Relaxed structures: Ag9In4 with Fe on 7 of 36 Ag sites and Sb on 6 of 16 In sites

The cell and atoms relaxed within their starting symmetry. The learned potential PET-MAD chose the sites of any additives.

The crystal (Ag29Fe7In10Sb6), relaxed in r2SCAN:
{"group": "R3m", "cell": {"a": 13.868, "c": 17.479}, "sites": [["Ag", "3a", 0, 0, 0.1773], ["Ag", "3a", 0, 0, 0.911], ["Ag", "9b", 0.0717, 0.1435, 0.0447], ["Ag", "9b", 0.0923, 0.5462, 0.563], ["Ag", "9b", 0.0963, 0.5482, 0.0409], ["Ag", "9b", 0.1972, 0.0986, 0.2747], ["Ag", "9b", 0.2063, 0.4126, 0.78], ["Ag", "9b", 0.2157, 0.4314, 0.1029], ["Ag", "9b", 0.2162, 0.4325, 0.6087], ["Ag", "18c", 0.002, 0.3521, 0.1728], ["Fe", "3a", 0, 0, 0.6581], ["Fe", "9b", 0.1014, 0.2029, 0.6934], ["Fe", "9b", 0.2072, 0.1036, 0.6277], ["In", "3a", 0, 0, 0.3684], ["In", "9b", 0.0957, 0.5478, 0.8705], ["In", "18c", 0.0085, 0.3229, 0.0092], ["Sb", "9b", 0.0854, 0.1709, 0.5449], ["Sb", "9b", 0.1665, 0.0832, 0.7794]]}
